Relaxed surfaces of SrNbTi8AlGa26O5 (I4mm)

Miller indices refer to the conventional cell with roughly a = 3.8 Å, c = 85.5 Å. A slab's termination, or an adsorbate's site, needn't be the most stable one. Unless it was free, the lattice is the bulk crystal's, which may come from another functional.

A (001) slab (1 Al, 26 Ga, 1 Nb, 5 O, 1 Sr and 8 Ti atoms), relaxed in RPBE with the first 33 atoms held:
42
Lattice="3.873 0 0 0 3.873 0 0 0 56.8776" pbc="T T F"
Ga 1.936 0 12.129
Ga 0 1.936 12.129
Ti 1.936 1.936 14.229
Ga 0 0 14.407
Ga 1.936 0 16.502
Ga 0 1.936 16.502
Ti 0 0 18.682
Ga 1.936 1.936 18.757
Ga 1.936 0 20.928
Ga 0 1.936 20.928
Ti 1.936 1.936 23.129
Ga 0 0 23.152
Ga 1.936 0 25.352
Ga 0 1.936 25.352
Ti 0 0 27.566
Ga 1.936 1.936 27.563
Ga 1.936 0 29.777
Ga 0 1.936 29.777
Ga 0 0 31.974
Ti 1.936 1.936 32.007
Ga 1.936 0 34.203
Ga 0 1.936 34.203
Ti 0 0 36.449
Ga 1.936 1.936 36.376
Ga 1.936 0 38.627
Ga 0 1.936 38.627
Ga 0 0 40.707
Ti 1.936 1.936 40.931
Ga 1.936 0 42.957
Ga 0 1.936 42.957
O 1.936 0 45.082
O 0 1.936 45.082
Al 0 0 45.201
Ga 1.936 0 7.598
Ga 0 1.936 7.598
Ga 1.936 1.936 9.822
Nb 0 0 9.909
O 0 0 47.051
Sr 1.936 1.936 47.154
Ti 0 0 48.941
O 1.936 0 49.062
O 0 1.936 49.062

A (001) slab with H added as an adsorbate (2 Al, 52 Ga, 1 H, 2 Nb, 10 O, 2 Sr and 16 Ti atoms), relaxed in RPBE with the first 74 atoms held:
85
Lattice="3.873 3.873 0 -3.873 3.873 0 0 0 56.8776" pbc="T T F"
Ga 0 1.936 6.348
Ga -1.936 3.873 6.348
Ga 1.936 3.873 6.348
Ga 0 5.809 6.348
Ga -1.936 1.936 8.572
Ga 1.936 1.936 8.572
Nb 0 0 8.659
Nb 0 3.873 8.659
Ga 0 1.936 10.879
Ga -1.936 3.873 10.879
Ga 1.936 3.873 10.879
Ga 0 5.809 10.879
Ti -1.936 1.936 12.979
Ti 1.936 1.936 12.979
Ga 0 0 13.157
Ga 0 3.873 13.157
Ga 0 1.936 15.252
Ga -1.936 3.873 15.252
Ga 1.936 3.873 15.252
Ga 0 5.809 15.252
Ti 0 0 17.432
Ti 0 3.873 17.432
Ga -1.936 1.936 17.507
Ga 1.936 1.936 17.507
Ga 0 1.936 19.678
Ga -1.936 3.873 19.678
Ga 1.936 3.873 19.678
Ga 0 5.809 19.678
Ga 0 0 21.902
Ti -1.936 1.936 21.879
Ti 1.936 1.936 21.879
Ga 0 3.873 21.902
Ga 0 1.936 24.102
Ga -1.936 3.873 24.102
Ga 1.936 3.873 24.102
Ga 0 5.809 24.102
Ti 0 0 26.316
Ga -1.936 1.936 26.313
Ga 1.936 1.936 26.313
Ti 0 3.873 26.316
Ga 0 1.936 28.527
Ga -1.936 3.873 28.527
Ga 1.936 3.873 28.527
Ga 0 5.809 28.527
Ga 0 0 30.724
Ga 0 3.873 30.724
Ti -1.936 1.936 30.757
Ti 1.936 1.936 30.757
Ga 0 1.936 32.953
Ga -1.936 3.873 32.953
Ga 1.936 3.873 32.953
Ga 0 5.809 32.953
Ga -1.936 1.936 35.126
Ga 1.936 1.936 35.126
Ti 0 0 35.199
Ti 0 3.873 35.199
Ga 0 1.936 37.377
Ga -1.936 3.873 37.377
Ga 1.936 3.873 37.377
Ga 0 5.809 37.377
Ga 0 0 39.457
Ga 0 3.873 39.457
Ti -1.936 1.936 39.681
Ti 1.936 1.936 39.681
Ga 0 1.936 41.707
Ga -1.936 3.873 41.707
Ga 1.936 3.873 41.707
Ga 0 5.809 41.707
O 0 1.936 43.832
O -1.936 3.873 43.832
O 1.936 3.873 43.832
O 0 5.809 43.832
Al 0 0 43.951
Al 0 3.873 43.951
Sr 1.93 1.936 45.548
Sr 1.926 5.809 45.615
O 0.02 0.046 45.855
O 0.02 3.827 45.855
Ti -0.063 3.947 47.715
Ti -0.063 7.672 47.715
O -1.857 3.642 47.871
O 2.016 4.104 47.871
O -0.183 5.809 47.904
O 0.4 1.936 48.249
H 1.342 1.936 48.505

A (001) slab with H added as an adsorbate (2 Al, 52 Ga, 1 H, 2 Nb, 10 O, 2 Sr and 16 Ti atoms), relaxed in RPBE with the first 76 atoms held:
85
Lattice="3.873 3.873 0 -3.873 3.873 0 0 0 56.8776" pbc="T T F"
O 0 1.936 6.566
O -1.936 3.873 6.566
O 1.936 3.873 6.566
O 0 5.809 6.566
Ti 0 0 6.687
Ti 0 3.873 6.687
Sr -1.936 1.936 8.473
Sr 1.936 1.936 8.473
O 0 0 8.577
O 0 3.873 8.577
Al 0 0 10.426
Al 0 3.873 10.426
O 0 1.936 10.545
O -1.936 3.873 10.545
O 1.936 3.873 10.545
O 0 5.809 10.545
Ga 0 1.936 12.67
Ga -1.936 3.873 12.67
Ga 1.936 3.873 12.67
Ga 0 5.809 12.67
Ti -1.936 1.936 14.696
Ti 1.936 1.936 14.696
Ga 0 0 14.921
Ga 0 3.873 14.921
Ga 0 1.936 17.001
Ga -1.936 3.873 17.001
Ga 1.936 3.873 17.001
Ga 0 5.809 17.001
Ti 0 0 19.179
Ti 0 3.873 19.179
Ga -1.936 1.936 19.252
Ga 1.936 1.936 19.252
Ga 0 1.936 21.425
Ga -1.936 3.873 21.425
Ga 1.936 3.873 21.425
Ga 0 5.809 21.425
Ti -1.936 1.936 23.621
Ti 1.936 1.936 23.621
Ga 0 0 23.653
Ga 0 3.873 23.653
Ga 0 1.936 25.85
Ga -1.936 3.873 25.85
Ga 1.936 3.873 25.85
Ga 0 5.809 25.85
Ti 0 0 28.062
Ga -1.936 1.936 28.064
Ga 1.936 1.936 28.064
Ti 0 3.873 28.062
Ga 0 1.936 30.275
Ga -1.936 3.873 30.275
Ga 1.936 3.873 30.275
Ga 0 5.809 30.275
Ga 0 0 32.476
Ti -1.936 1.936 32.499
Ti 1.936 1.936 32.499
Ga 0 3.873 32.476
Ga 0 1.936 34.7
Ga -1.936 3.873 34.7
Ga 1.936 3.873 34.7
Ga 0 5.809 34.7
Ti 0 0 36.946
Ga -1.936 1.936 36.871
Ga 1.936 1.936 36.871
Ti 0 3.873 36.946
Ga 0 1.936 39.126
Ga -1.936 3.873 39.126
Ga 1.936 3.873 39.126
Ga 0 5.809 39.126
Ga 0 0 41.221
Ga 0 3.873 41.221
Ti -1.936 1.936 41.399
Ti 1.936 1.936 41.399
Ga 0 1.936 43.498
Ga -1.936 3.873 43.498
Ga 1.936 3.873 43.498
Ga 0 5.809 43.498
Nb 0 0.106 45.746
Nb 0 3.774 45.741
Ga -1.827 5.812 45.791
Ga 1.827 5.812 45.791
Ga -1.935 3.875 47.857
Ga 1.935 3.875 47.857
Ga 0 1.941 48.019
Ga 0 5.813 48.326
H 0 1.93 49.596

A (001) slab (2 Al, 52 Ga, 2 Nb, 10 O, 2 Sr and 16 Ti atoms), relaxed in RPBE with the first 74 atoms held:
84
Lattice="3.873 3.873 0 -3.873 3.873 0 0 0 56.8776" pbc="T T F"
Ga 0 1.936 6.348
Ga -1.936 3.873 6.348
Ga 1.936 3.873 6.348
Ga 0 5.809 6.348
Ga -1.936 1.936 8.572
Ga 1.936 1.936 8.572
Nb 0 0 8.659
Nb 0 3.873 8.659
Ga 0 1.936 10.879
Ga -1.936 3.873 10.879
Ga 1.936 3.873 10.879
Ga 0 5.809 10.879
Ti -1.936 1.936 12.979
Ti 1.936 1.936 12.979
Ga 0 0 13.157
Ga 0 3.873 13.157
Ga 0 1.936 15.252
Ga -1.936 3.873 15.252
Ga 1.936 3.873 15.252
Ga 0 5.809 15.252
Ti 0 0 17.432
Ti 0 3.873 17.432
Ga -1.936 1.936 17.507
Ga 1.936 1.936 17.507
Ga 0 1.936 19.678
Ga -1.936 3.873 19.678
Ga 1.936 3.873 19.678
Ga 0 5.809 19.678
Ga 0 0 21.902
Ti -1.936 1.936 21.879
Ti 1.936 1.936 21.879
Ga 0 3.873 21.902
Ga 0 1.936 24.102
Ga -1.936 3.873 24.102
Ga 1.936 3.873 24.102
Ga 0 5.809 24.102
Ti 0 0 26.316
Ga -1.936 1.936 26.313
Ga 1.936 1.936 26.313
Ti 0 3.873 26.316
Ga 0 1.936 28.527
Ga -1.936 3.873 28.527
Ga 1.936 3.873 28.527
Ga 0 5.809 28.527
Ga 0 0 30.724
Ga 0 3.873 30.724
Ti -1.936 1.936 30.757
Ti 1.936 1.936 30.757
Ga 0 1.936 32.953
Ga -1.936 3.873 32.953
Ga 1.936 3.873 32.953
Ga 0 5.809 32.953
Ga -1.936 1.936 35.126
Ga 1.936 1.936 35.126
Ti 0 0 35.199
Ti 0 3.873 35.199
Ga 0 1.936 37.377
Ga -1.936 3.873 37.377
Ga 1.936 3.873 37.377
Ga 0 5.809 37.377
Ga 0 0 39.457
Ga 0 3.873 39.457
Ti -1.936 1.936 39.681
Ti 1.936 1.936 39.681
Ga 0 1.936 41.707
Ga -1.936 3.873 41.707
Ga 1.936 3.873 41.707
Ga 0 5.809 41.707
O 0 1.936 43.832
O -1.936 3.873 43.832
O 1.936 3.873 43.832
O 0 5.809 43.832
Al 0 0 43.951
Al 0 3.873 43.951
O -3.865 3.872 45.801
O 0.008 3.874 45.801
Sr 1.922 1.936 45.899
Sr 1.925 5.809 45.901
Ti -0.052 3.873 47.695
Ti 3.821 3.873 47.695
O 0.055 1.936 47.802
O -1.887 3.874 47.831
O 1.986 3.871 47.831
O 0.059 5.809 47.805

A (001) slab with OH added as an adsorbate (2 Al, 52 Ga, 1 H, 2 Nb, 11 O, 2 Sr and 16 Ti atoms), relaxed in RPBE with the first 76 atoms held:
86
Lattice="3.873 3.873 0 -3.873 3.873 0 0 0 56.8776" pbc="T T F"
O 0 1.936 6.566
O -1.936 3.873 6.566
O 1.936 3.873 6.566
O 0 5.809 6.566
Ti 0 0 6.687
Ti 0 3.873 6.687
Sr -1.936 1.936 8.473
Sr 1.936 1.936 8.473
O 0 0 8.577
O 0 3.873 8.577
Al 0 0 10.426
Al 0 3.873 10.426
O 0 1.936 10.545
O -1.936 3.873 10.545
O 1.936 3.873 10.545
O 0 5.809 10.545
Ga 0 1.936 12.67
Ga -1.936 3.873 12.67
Ga 1.936 3.873 12.67
Ga 0 5.809 12.67
Ti -1.936 1.936 14.696
Ti 1.936 1.936 14.696
Ga 0 0 14.921
Ga 0 3.873 14.921
Ga 0 1.936 17.001
Ga -1.936 3.873 17.001
Ga 1.936 3.873 17.001
Ga 0 5.809 17.001
Ti 0 0 19.179
Ti 0 3.873 19.179
Ga -1.936 1.936 19.252
Ga 1.936 1.936 19.252
Ga 0 1.936 21.425
Ga -1.936 3.873 21.425
Ga 1.936 3.873 21.425
Ga 0 5.809 21.425
Ti -1.936 1.936 23.621
Ti 1.936 1.936 23.621
Ga 0 0 23.653
Ga 0 3.873 23.653
Ga 0 1.936 25.85
Ga -1.936 3.873 25.85
Ga 1.936 3.873 25.85
Ga 0 5.809 25.85
Ti 0 0 28.062
Ga -1.936 1.936 28.064
Ga 1.936 1.936 28.064
Ti 0 3.873 28.062
Ga 0 1.936 30.275
Ga -1.936 3.873 30.275
Ga 1.936 3.873 30.275
Ga 0 5.809 30.275
Ga 0 0 32.476
Ti -1.936 1.936 32.499
Ti 1.936 1.936 32.499
Ga 0 3.873 32.476
Ga 0 1.936 34.7
Ga -1.936 3.873 34.7
Ga 1.936 3.873 34.7
Ga 0 5.809 34.7
Ti 0 0 36.946
Ga -1.936 1.936 36.871
Ga 1.936 1.936 36.871
Ti 0 3.873 36.946
Ga 0 1.936 39.126
Ga -1.936 3.873 39.126
Ga 1.936 3.873 39.126
Ga 0 5.809 39.126
Ga 0 0 41.221
Ga 0 3.873 41.221
Ti -1.936 1.936 41.399
Ti 1.936 1.936 41.399
Ga 0 1.936 43.498
Ga -1.936 3.873 43.498
Ga 1.936 3.873 43.498
Ga 0 5.809 43.498
Ga 1.907 1.966 45.583
Ga -1.916 1.916 45.779
Nb -3.851 3.851 45.751
Nb -0.012 3.885 45.845
Ga -2.001 4.001 47.929
Ga -0.128 5.874 47.929
Ga -0.027 1.925 47.999
Ga 1.948 3.9 47.999
O -2.866 2.866 49.404
H -2.209 2.209 49.723

A (001) slab with OH added as an adsorbate (2 Al, 52 Ga, 1 H, 2 Nb, 11 O, 2 Sr and 16 Ti atoms), relaxed in RPBE with the first 76 atoms held:
86
Lattice="3.873 3.873 0 -3.873 3.873 0 0 0 56.8776" pbc="T T F"
O 0 1.936 6.566
O -1.936 3.873 6.566
O 1.936 3.873 6.566
O 0 5.809 6.566
Ti 0 0 6.687
Ti 0 3.873 6.687
Sr -1.936 1.936 8.473
Sr 1.936 1.936 8.473
O 0 0 8.577
O 0 3.873 8.577
Al 0 0 10.426
Al 0 3.873 10.426
O 0 1.936 10.545
O -1.936 3.873 10.545
O 1.936 3.873 10.545
O 0 5.809 10.545
Ga 0 1.936 12.67
Ga -1.936 3.873 12.67
Ga 1.936 3.873 12.67
Ga 0 5.809 12.67
Ti -1.936 1.936 14.696
Ti 1.936 1.936 14.696
Ga 0 0 14.921
Ga 0 3.873 14.921
Ga 0 1.936 17.001
Ga -1.936 3.873 17.001
Ga 1.936 3.873 17.001
Ga 0 5.809 17.001
Ti 0 0 19.179
Ti 0 3.873 19.179
Ga -1.936 1.936 19.252
Ga 1.936 1.936 19.252
Ga 0 1.936 21.425
Ga -1.936 3.873 21.425
Ga 1.936 3.873 21.425
Ga 0 5.809 21.425
Ti -1.936 1.936 23.621
Ti 1.936 1.936 23.621
Ga 0 0 23.653
Ga 0 3.873 23.653
Ga 0 1.936 25.85
Ga -1.936 3.873 25.85
Ga 1.936 3.873 25.85
Ga 0 5.809 25.85
Ti 0 0 28.062
Ga -1.936 1.936 28.064
Ga 1.936 1.936 28.064
Ti 0 3.873 28.062
Ga 0 1.936 30.275
Ga -1.936 3.873 30.275
Ga 1.936 3.873 30.275
Ga 0 5.809 30.275
Ga 0 0 32.476
Ti -1.936 1.936 32.499
Ti 1.936 1.936 32.499
Ga 0 3.873 32.476
Ga 0 1.936 34.7
Ga -1.936 3.873 34.7
Ga 1.936 3.873 34.7
Ga 0 5.809 34.7
Ti 0 0 36.946
Ga -1.936 1.936 36.871
Ga 1.936 1.936 36.871
Ti 0 3.873 36.946
Ga 0 1.936 39.126
Ga -1.936 3.873 39.126
Ga 1.936 3.873 39.126
Ga 0 5.809 39.126
Ga 0 0 41.221
Ga 0 3.873 41.221
Ti -1.936 1.936 41.399
Ti 1.936 1.936 41.399
Ga 0 1.936 43.498
Ga -1.936 3.873 43.498
Ga 1.936 3.873 43.498
Ga 0 5.809 43.498
Nb -0.003 0.08 45.747
Nb -0.003 3.793 45.747
Ga -1.847 5.809 45.735
Ga 1.845 5.809 45.766
Ga -1.924 3.891 47.852
Ga 1.949 3.855 47.852
Ga 0.018 1.936 48.031
Ga 0.032 5.809 48.26
O -0.216 1.936 49.889
H 0.649 1.936 50.334
